Relaxed structures from a DFT study of these cases:
- Si2H6 adsorbed on Si(100)-(2×1), with one H on each dimer atom
- the reaction Si-H* + Si2H6 → Si-SiH3* + SiH4 on Si(100)-(2×1), with one H on each dimer atom
- the reaction Si2H6 → SiH2(SiH3)* + H* (opening one of the surface's Si-Si bonds) on Si(100)-(2×1), with one H on each dimer atom

They can include metastable forms and reference structures, such as a clean host or a free molecule. Learned potentials proposed many of the starting structures, and made any amorphous part.

A slab (H30Si58), relaxed in r2SCAN+rVV10 with the first 32 atoms held:
88
Lattice="10.8715 0 0 0 10.8715 0 0 0 30" pbc="T T F"
H 0.806 0.806 6.006
H 6.239 0.804 6
H 1.912 1.912 6.006
H 7.35 1.914 6
H 3.524 3.524 6.006
H 8.957 3.522 6
H 4.63 4.63 6.006
H 10.068 4.632 6
H 0.804 6.239 6
H 6.242 6.242 6.006
H 7.348 7.348 6.006
H 1.914 7.35 6
H 3.522 8.957 6
H 8.959 8.959 6.006
H 4.632 10.068 6
H 10.066 10.066 6.006
Si 0 0 6.928
Si 5.436 0 6.928
Si 2.718 2.718 6.928
Si 8.154 2.718 6.928
Si 0 5.436 6.928
Si 5.436 5.436 6.928
Si 2.718 8.154 6.928
Si 8.154 8.154 6.928
Si 4.077 1.359 8.287
Si 9.513 1.359 8.287
Si 1.359 4.077 8.287
Si 6.795 4.077 8.287
Si 4.077 6.795 8.287
Si 9.513 6.795 8.287
Si 1.359 9.513 8.287
Si 6.795 9.513 8.287
Si 8.131 0.023 9.644
Si 5.458 2.696 9.644
Si 10.849 2.742 9.643
Si 8.178 5.414 9.643
Si 2.694 5.46 9.645
Si 0.024 8.13 9.645
Si 5.412 8.177 9.643
Si 2.741 10.848 9.643
Si 1.359 1.359 10.915
Si 4.076 4.078 10.919
Si 6.795 6.795 10.915
Si 9.513 9.512 10.919
Si 6.795 1.359 11.082
Si 9.518 4.083 11.083
Si 1.359 6.795 11.088
Si 4.071 9.507 11.083
Si 0.002 0.001 12.232
Si 2.716 2.717 12.233
Si 5.437 5.438 12.232
Si 8.153 8.152 12.232
Si 8.159 2.723 12.475
Si 0.003 5.439 12.494
Si 2.715 8.151 12.494
Si 5.431 10.867 12.475
Si 9.591 1.292 13.716
Si 3.999 1.427 13.716
Si 1.438 3.998 13.733
Si 6.728 4.155 13.716
Si 4.157 6.717 13.733
Si 9.433 6.873 13.733
Si 6.862 9.435 13.716
Si 1.281 9.592 13.733
Si 2.212 0.51 14.948
Si 0.506 2.209 14.948
Si 4.951 3.204 14.927
Si 3.254 4.9 14.93
Si 7.645 5.942 14.948
Si 5.945 7.648 14.948
Si 10.336 8.69 14.93
Si 8.639 10.386 14.927
H 2.561 7.997 16.25
H 2.596 0.138 16.342
H 0.123 2.58 16.342
H 5.323 2.832 16.324
H 2.918 5.236 16.346
H 0.156 5.593 16.254
H 8.016 5.558 16.342
H 5.574 8.031 16.342
H 10.672 8.354 16.346
H 8.267 10.759 16.324
Si 0.531 5.964 17.646
Si 2.192 7.626 17.643
H 1.013 4.739 18.335
H 10.179 6.445 18.339
H 3.418 7.145 18.331
H 1.711 8.851 18.334

A slab (H30Si58), relaxed in r2SCAN+rVV10 with the first 32 atoms held:
88
Lattice="10.8715 0 0 0 10.8715 0 0 0 30" pbc="T T F"
H 0.806 0.806 6.006
H 6.239 0.804 6
H 1.912 1.912 6.006
H 7.35 1.914 6
H 3.524 3.524 6.006
H 8.957 3.522 6
H 4.63 4.63 6.006
H 10.068 4.632 6
H 0.804 6.239 6
H 6.242 6.242 6.006
H 7.348 7.348 6.006
H 1.914 7.35 6
H 3.522 8.957 6
H 8.959 8.959 6.006
H 4.632 10.068 6
H 10.066 10.066 6.006
Si 0 0 6.928
Si 5.436 0 6.928
Si 2.718 2.718 6.928
Si 8.154 2.718 6.928
Si 0 5.436 6.928
Si 5.436 5.436 6.928
Si 2.718 8.154 6.928
Si 8.154 8.154 6.928
Si 4.077 1.359 8.287
Si 9.513 1.359 8.287
Si 1.359 4.077 8.287
Si 6.795 4.077 8.287
Si 4.077 6.795 8.287
Si 9.513 6.795 8.287
Si 1.359 9.513 8.287
Si 6.795 9.513 8.287
Si 8.131 0.024 9.644
Si 5.459 2.697 9.643
Si 10.848 2.741 9.644
Si 8.176 5.413 9.643
Si 2.695 5.46 9.644
Si 0.025 8.131 9.643
Si 5.412 8.177 9.644
Si 2.741 10.847 9.643
Si 1.358 1.356 10.915
Si 4.078 4.079 10.918
Si 6.793 6.794 10.918
Si 9.516 9.514 10.916
Si 6.795 1.361 11.083
Si 9.512 4.079 11.083
Si 1.36 6.797 11.086
Si 4.074 9.51 11.085
Si 0.002 -0.001 12.235
Si 2.719 2.714 12.226
Si 5.433 5.439 12.24
Si 8.158 8.152 12.227
Si 5.433 0.001 12.479
Si 8.153 2.721 12.484
Si -0.001 5.438 12.483
Si 2.716 8.154 12.494
Si 9.589 1.285 13.723
Si 3.999 1.434 13.721
Si 1.434 3.996 13.713
Si 6.72 4.156 13.728
Si 4.15 6.719 13.74
Si 9.436 6.873 13.726
Si 6.874 9.439 13.709
Si 1.281 9.591 13.735
Si 2.21 0.513 14.947
Si 0.507 2.214 14.941
Si 4.932 3.218 14.942
Si 3.224 4.911 14.935
Si 7.648 5.946 14.948
Si 5.953 7.654 14.934
Si 10.354 8.669 14.945
Si 8.653 10.37 14.937
H 2.591 0.148 16.343
H 0.13 2.6 16.334
H 5.303 2.84 16.338
H 2.821 5.247 16.331
H 8.025 5.574 16.344
H 5.598 8.073 16.322
H 10.711 8.298 16.346
H 8.268 10.745 16.33
H 2.78 8.084 16.375
H 5.097 5.718 17.801
Si 2.615 7.744 17.814
H 1.464 6.816 17.95
H 2.297 8.995 18.553
Si 4.546 6.761 18.706
H 5.597 7.781 18.946
H 4.205 6.123 20.004

A slab (H30Si58), relaxed in r2SCAN+rVV10 with the first 32 atoms held:
88
Lattice="10.8715 0 0 0 10.8715 0 0 0 30" pbc="T T F"
H 0.806 0.806 6.006
H 6.239 0.804 6
H 1.912 1.912 6.006
H 7.35 1.914 6
H 3.524 3.524 6.006
H 8.957 3.522 6
H 4.63 4.63 6.006
H 10.068 4.632 6
H 0.804 6.239 6
H 6.242 6.242 6.006
H 7.348 7.348 6.006
H 1.914 7.35 6
H 3.522 8.957 6
H 8.959 8.959 6.006
H 4.632 10.068 6
H 10.066 10.066 6.006
Si 0 0 6.928
Si 5.436 0 6.928
Si 2.718 2.718 6.928
Si 8.154 2.718 6.928
Si 0 5.436 6.928
Si 5.436 5.436 6.928
Si 2.718 8.154 6.928
Si 8.154 8.154 6.928
Si 4.077 1.359 8.287
Si 9.513 1.359 8.287
Si 1.359 4.077 8.287
Si 6.795 4.077 8.287
Si 4.077 6.795 8.287
Si 9.513 6.795 8.287
Si 1.359 9.513 8.287
Si 6.795 9.513 8.287
Si 8.13 0.023 9.643
Si 5.458 2.694 9.642
Si 10.849 2.741 9.644
Si 8.176 5.414 9.644
Si 2.695 5.461 9.643
Si 0.024 8.131 9.643
Si 5.412 8.178 9.645
Si 2.742 10.848 9.645
Si 1.359 1.359 10.919
Si 4.077 4.077 10.915
Si 6.794 6.796 10.919
Si 9.512 9.513 10.916
Si 6.789 1.354 11.083
Si 9.513 4.078 11.082
Si 1.364 6.801 11.083
Si 4.077 9.513 11.088
Si 2.719 2.719 12.232
Si 5.434 5.435 12.232
Si 8.153 8.156 12.233
Si -0.001 10.87 12.233
Si 8.148 2.714 12.475
Si 0.005 5.442 12.476
Si 2.721 8.157 12.494
Si 5.432 10.869 12.494
Si 9.579 1.281 13.715
Si 3.999 1.439 13.732
Si 1.436 4.01 13.716
Si 6.717 4.144 13.716
Si 4.155 6.715 13.732
Si 9.444 6.873 13.717
Si 6.873 9.435 13.734
Si 1.279 9.591 13.734
Si 2.182 0.538 14.929
Si 0.484 2.233 14.927
Si 4.93 3.227 14.947
Si 3.224 4.926 14.949
Si 7.667 5.922 14.928
Si 5.969 7.618 14.93
Si 10.361 8.661 14.95
Si 8.662 10.366 14.949
H 2.872 8.318 16.24
H 5.283 10.714 16.241
H 2.52 0.206 16.345
H 0.112 2.605 16.324
H 5.313 2.855 16.341
H 2.843 5.295 16.344
H 8.04 5.549 16.325
H 5.629 7.952 16.346
H 10.732 8.277 16.344
H 8.292 10.752 16.342
Si 3.238 8.696 17.634
Si 4.906 10.35 17.634
H 4.427 0.71 18.316
H 3.708 7.472 18.334
H 2.012 9.188 18.314
H 6.128 9.867 18.329

A slab (H30Si58), relaxed in r2SCAN+rVV10 with the first 32 atoms held:
88
Lattice="10.8715 0 0 0 10.8715 0 0 0 30" pbc="T T F"
H 0.806 0.806 6.006
H 6.239 0.804 6
H 1.912 1.912 6.006
H 7.35 1.914 6
H 3.524 3.524 6.006
H 8.957 3.522 6
H 4.63 4.63 6.006
H 10.068 4.632 6
H 0.804 6.239 6
H 6.242 6.242 6.006
H 7.348 7.348 6.006
H 1.914 7.35 6
H 3.522 8.957 6
H 8.959 8.959 6.006
H 4.632 10.068 6
H 10.066 10.066 6.006
Si 0 0 6.928
Si 5.436 0 6.928
Si 2.718 2.718 6.928
Si 8.154 2.718 6.928
Si 0 5.436 6.928
Si 5.436 5.436 6.928
Si 2.718 8.154 6.928
Si 8.154 8.154 6.928
Si 4.077 1.359 8.287
Si 9.513 1.359 8.287
Si 1.359 4.077 8.287
Si 6.795 4.077 8.287
Si 4.077 6.795 8.287
Si 9.513 6.795 8.287
Si 1.359 9.513 8.287
Si 6.795 9.513 8.287
Si 8.132 0.023 9.645
Si 5.459 2.695 9.643
Si 10.848 2.741 9.645
Si 8.175 5.413 9.643
Si 2.695 5.46 9.644
Si 0.025 8.13 9.644
Si 5.412 8.178 9.645
Si 2.74 10.847 9.645
Si 1.357 1.355 10.92
Si 4.078 4.078 10.92
Si 6.793 6.793 10.919
Si 9.515 9.514 10.918
Si 6.793 1.359 11.085
Si 9.51 4.076 11.083
Si 1.362 6.799 11.086
Si 4.076 9.512 11.088
Si 2.719 2.716 12.231
Si 5.435 5.437 12.241
Si 8.156 8.152 12.232
Si 0.001 10.869 12.241
Si 5.434 0 12.488
Si 8.151 2.717 12.487
Si 0 5.438 12.48
Si 2.718 8.156 12.498
Si 9.586 1.281 13.728
Si 3.999 1.436 13.73
Si 1.433 4.002 13.716
Si 6.717 4.15 13.73
Si 4.155 6.722 13.741
Si 9.44 6.87 13.725
Si 6.875 9.435 13.725
Si 1.282 9.59 13.743
Si 0.5 2.221 14.942
Si 3.22 4.923 14.94
Si 7.656 5.935 14.945
Si 5.961 7.64 14.945
Si 8.658 10.365 14.949
Si 2.202 0.522 14.95
Si 4.926 3.224 14.953
Si 10.359 8.66 14.952
H 0.124 2.602 16.336
H 2.812 5.283 16.33
H 8.031 5.56 16.341
H 5.62 8.023 16.346
H 2.801 8.157 16.333
H 10.722 8.28 16.349
H 8.274 10.742 16.342
H 2.569 0.174 16.354
H 5.297 2.85 16.35
Si 3.085 8.384 17.776
H 4.094 9.467 17.896
H 4.996 5.839 18.065
H 1.829 8.84 18.427
Si 3.863 6.439 18.817
H 2.783 5.427 18.933
H 4.336 6.782 20.184

A slab (H30Si58), relaxed in r2SCAN+rVV10 with the first 32 atoms held:
88
Lattice="10.8715 0 0 0 10.8715 0 0 0 30" pbc="T T F"
H 0.806 0.806 6.006
H 6.239 0.804 6
H 1.912 1.912 6.006
H 7.35 1.914 6
H 3.524 3.524 6.006
H 8.957 3.522 6
H 4.63 4.63 6.006
H 10.068 4.632 6
H 0.804 6.239 6
H 6.242 6.242 6.006
H 7.348 7.348 6.006
H 1.914 7.35 6
H 3.522 8.957 6
H 8.959 8.959 6.006
H 4.632 10.068 6
H 10.066 10.066 6.006
Si 0 0 6.928
Si 5.436 0 6.928
Si 2.718 2.718 6.928
Si 8.154 2.718 6.928
Si 0 5.436 6.928
Si 5.436 5.436 6.928
Si 2.718 8.154 6.928
Si 8.154 8.154 6.928
Si 4.077 1.359 8.287
Si 9.513 1.359 8.287
Si 1.359 4.077 8.287
Si 6.795 4.077 8.287
Si 4.077 6.795 8.287
Si 9.513 6.795 8.287
Si 1.359 9.513 8.287
Si 6.795 9.513 8.287
Si 8.131 0.024 9.645
Si 5.461 2.695 9.643
Si 10.848 2.741 9.645
Si 8.177 5.411 9.643
Si 2.695 5.46 9.644
Si 0.023 8.133 9.644
Si 5.412 8.177 9.644
Si 2.739 10.849 9.644
Si 1.357 1.358 10.92
Si 4.081 4.078 10.914
Si 6.794 6.791 10.915
Si 9.514 9.515 10.92
Si 6.798 1.362 11.086
Si 9.511 4.075 11.086
Si 1.358 6.797 11.083
Si 4.074 9.513 11.083
Si 10.869 0.003 12.243
Si 2.723 2.717 12.226
Si 5.437 5.434 12.236
Si 8.155 8.148 12.226
Si 5.435 0.002 12.479
Si 8.154 2.719 12.494
Si 10.87 5.437 12.482
Si 2.715 8.155 12.487
Si 9.588 1.287 13.743
Si 4.002 1.437 13.723
Si 1.441 4.003 13.71
Si 6.717 4.154 13.735
Si 4.152 6.719 13.724
Si 9.435 6.87 13.726
Si 6.868 9.432 13.708
Si 1.28 9.589 13.732
Si 2.217 0.507 14.945
Si 0.524 2.217 14.935
Si 4.924 3.226 14.947
Si 3.222 4.929 14.941
Si 7.642 5.95 14.947
Si 5.94 7.652 14.939
Si 10.361 8.658 14.949
Si 8.652 10.352 14.934
H 2.597 0.137 16.341
H 0.189 2.633 16.329
H 5.29 2.847 16.344
H 2.835 5.305 16.334
H 8.015 5.588 16.346
H 5.565 8.038 16.332
H 10.731 8.279 16.345
H 8.227 10.701 16.321
H 8.212 2.603 16.434
H 10.677 0.283 17.611
Si 8.59 2.704 17.869
H 9.455 3.898 18.044
Si 9.707 0.784 18.619
H 7.349 2.904 18.664
H 8.745 10.567 18.925
H 10.455 1.114 19.861

A slab (H26Si57), relaxed in r2SCAN+rVV10 with the first 32 atoms held:
83
Lattice="10.8715 0 0 0 10.8715 0 0 0 30" pbc="T T F"
H 0.806 0.806 6.006
H 6.239 0.804 6
H 1.912 1.912 6.006
H 7.35 1.914 6
H 3.524 3.524 6.006
H 8.957 3.522 6
H 4.63 4.63 6.006
H 10.068 4.632 6
H 0.804 6.239 6
H 6.242 6.242 6.006
H 7.348 7.348 6.006
H 1.914 7.35 6
H 3.522 8.957 6
H 8.959 8.959 6.006
H 4.632 10.068 6
H 10.066 10.066 6.006
Si 0 0 6.928
Si 5.436 0 6.928
Si 2.718 2.718 6.928
Si 8.154 2.718 6.928
Si 0 5.436 6.928
Si 5.436 5.436 6.928
Si 2.718 8.154 6.928
Si 8.154 8.154 6.928
Si 4.077 1.359 8.287
Si 9.513 1.359 8.287
Si 1.359 4.077 8.287
Si 6.795 4.077 8.287
Si 4.077 6.795 8.287
Si 9.513 6.795 8.287
Si 1.359 9.513 8.287
Si 6.795 9.513 8.287
Si 8.13 0.024 9.644
Si 5.458 2.695 9.644
Si 10.848 2.741 9.644
Si 8.179 5.412 9.642
Si 2.694 5.46 9.644
Si 0.023 8.131 9.644
Si 5.413 8.177 9.644
Si 2.741 10.848 9.644
Si 1.359 1.359 10.917
Si 4.076 4.077 10.918
Si 6.798 6.795 10.914
Si 9.513 9.513 10.918
Si 6.794 1.36 11.085
Si 9.514 4.078 11.085
Si 1.358 6.795 11.086
Si 4.075 9.512 11.085
Si 0.001 0 12.234
Si 2.716 2.719 12.233
Si 5.44 5.436 12.227
Si 8.153 8.154 12.233
Si 5.433 0.001 12.484
Si 8.154 2.72 12.484
Si -0.001 5.438 12.489
Si 2.716 8.154 12.488
Si 9.589 1.284 13.723
Si 3.996 1.435 13.724
Si 1.436 4.001 13.727
Si 6.718 4.157 13.724
Si 4.157 6.714 13.717
Si 9.434 6.874 13.728
Si 6.869 9.437 13.723
Si 1.281 9.589 13.731
Si 2.208 0.509 14.948
Si 0.504 2.212 14.946
Si 4.926 3.227 14.937
Si 7.643 5.946 14.947
Si 5.94 7.648 14.943
Si 10.358 8.666 14.947
Si 8.656 10.369 14.941
Si 3.225 4.933 14.951
H 2.588 0.134 16.342
H 0.12 2.586 16.34
H 5.302 2.852 16.333
H 8.021 5.566 16.341
H 5.558 8.029 16.335
H 10.724 8.296 16.345
H 8.277 10.748 16.335
Si 2.718 5.554 17.145
H 1.901 6.796 17.153
H 1.964 4.48 17.84
H 3.979 5.808 17.89

A slab (H26Si57), relaxed in r2SCAN+rVV10 with the first 32 atoms held:
83
Lattice="10.8715 0 0 0 10.8715 0 0 0 30" pbc="T T F"
H 0.806 0.806 6.005
H 6.239 0.804 6
H 1.912 1.912 6.005
H 7.35 1.914 6
H 3.524 3.524 6.005
H 8.957 3.522 6
H 4.63 4.63 6.005
H 10.068 4.632 6
H 0.804 6.239 6
H 6.242 6.242 6.005
H 7.348 7.348 6.005
H 1.914 7.35 6
H 3.522 8.957 6
H 8.959 8.959 6.005
H 4.632 10.068 6
H 10.066 10.066 6.005
Si 0 0 6.928
Si 5.436 0 6.928
Si 2.718 2.718 6.928
Si 8.154 2.718 6.928
Si 0 5.436 6.928
Si 5.436 5.436 6.928
Si 2.718 8.154 6.928
Si 8.154 8.154 6.928
Si 4.077 1.359 8.287
Si 9.513 1.359 8.287
Si 1.359 4.077 8.287
Si 6.795 4.077 8.287
Si 4.077 6.795 8.287
Si 9.513 6.795 8.287
Si 1.359 9.513 8.287
Si 6.795 9.513 8.287
Si 8.13 0.024 9.644
Si 5.459 2.695 9.644
Si 10.848 2.741 9.643
Si 8.177 5.411 9.642
Si 2.694 5.46 9.644
Si 0.023 8.131 9.643
Si 5.412 8.177 9.643
Si 2.742 10.848 9.643
Si 1.361 1.36 10.915
Si 4.077 4.077 10.917
Si 6.794 6.793 10.915
Si 9.512 9.513 10.918
Si 6.794 1.359 11.085
Si 9.511 4.076 11.084
Si 1.358 6.796 11.084
Si 4.078 9.514 11.085
Si 0.002 0.002 12.23
Si 2.718 2.718 12.232
Si 5.436 5.436 12.233
Si 8.153 8.151 12.23
Si 5.436 0.002 12.488
Si 8.151 2.718 12.487
Si 10.869 5.436 12.483
Si 2.718 8.156 12.484
Si 9.59 1.28 13.722
Si 3.999 1.438 13.729
Si 1.434 4 13.721
Si 6.715 4.155 13.729
Si 4.153 6.721 13.723
Si 9.432 6.87 13.724
Si 6.874 9.434 13.722
Si 1.283 9.593 13.724
Si 2.208 0.51 14.947
Si 0.505 2.214 14.944
Si 4.922 3.232 14.946
Si 3.22 4.933 14.94
Si 7.645 5.944 14.947
Si 5.941 7.648 14.945
Si 10.363 8.662 14.936
Si 8.66 10.365 14.951
H 2.588 0.132 16.34
H 0.127 2.598 16.336
H 5.289 2.865 16.345
H 2.84 5.311 16.334
H 8.025 5.564 16.341
H 5.559 8.027 16.338
H 10.738 8.284 16.332
Si 8.114 0.065 17.149
H 7.028 1.08 17.172
H 9.305 0.628 17.837
H 7.661 9.732 17.892

A slab (H26Si57), relaxed in r2SCAN+rVV10 with the first 32 atoms held:
83
Lattice="10.8715 0 0 0 10.8715 0 0 0 30" pbc="T T F"
H 0.806 0.806 6.005
H 6.239 0.804 6
H 1.912 1.912 6.005
H 7.35 1.914 6
H 3.524 3.524 6.005
H 8.957 3.522 6
H 4.63 4.63 6.005
H 10.068 4.632 6
H 0.804 6.239 6
H 6.242 6.242 6.005
H 7.348 7.348 6.005
H 1.914 7.35 6
H 3.522 8.957 6
H 8.959 8.959 6.005
H 4.632 10.068 6
H 10.066 10.066 6.005
Si 0 0 6.928
Si 5.436 0 6.928
Si 2.718 2.718 6.928
Si 8.154 2.718 6.928
Si 0 5.436 6.928
Si 5.436 5.436 6.928
Si 2.718 8.154 6.928
Si 8.154 8.154 6.928
Si 4.077 1.359 8.287
Si 9.513 1.359 8.287
Si 1.359 4.077 8.287
Si 6.795 4.077 8.287
Si 4.077 6.795 8.287
Si 9.513 6.795 8.287
Si 1.359 9.513 8.287
Si 6.795 9.513 8.287
Si 8.13 0.024 9.644
Si 5.459 2.695 9.644
Si 10.848 2.741 9.643
Si 8.177 5.412 9.643
Si 2.694 5.46 9.644
Si 0.023 8.131 9.644
Si 5.413 8.177 9.643
Si 2.743 10.848 9.643
Si 1.361 1.36 10.915
Si 4.077 4.077 10.917
Si 6.794 6.793 10.915
Si 9.512 9.513 10.918
Si 6.794 1.36 11.085
Si 9.511 4.076 11.085
Si 1.358 6.796 11.084
Si 4.078 9.514 11.085
Si 0.002 0.002 12.23
Si 2.718 2.718 12.232
Si 5.436 5.436 12.232
Si 8.152 8.152 12.23
Si 5.436 0.002 12.488
Si 8.152 2.718 12.488
Si 10.869 5.436 12.483
Si 2.718 8.156 12.484
Si 9.59 1.28 13.722
Si 3.999 1.438 13.729
Si 1.434 4.001 13.721
Si 6.716 4.155 13.729
Si 4.153 6.72 13.722
Si 9.432 6.871 13.723
Si 6.874 9.435 13.721
Si 1.283 9.593 13.723
Si 2.208 0.51 14.947
Si 0.505 2.214 14.943
Si 4.922 3.232 14.946
Si 3.22 4.934 14.939
Si 7.644 5.946 14.946
Si 5.941 7.649 14.944
Si 10.363 8.662 14.936
Si 8.66 10.365 14.95
H 2.584 0.131 16.341
H 0.129 2.598 16.336
H 5.289 2.866 16.345
H 2.841 5.313 16.333
H 8.024 5.569 16.341
H 5.557 8.026 16.336
H 10.739 8.287 16.332
Si 8.094 0.058 17.144
H 7.033 1.099 17.151
H 9.285 0.586 17.859
H 7.594 9.733 17.869
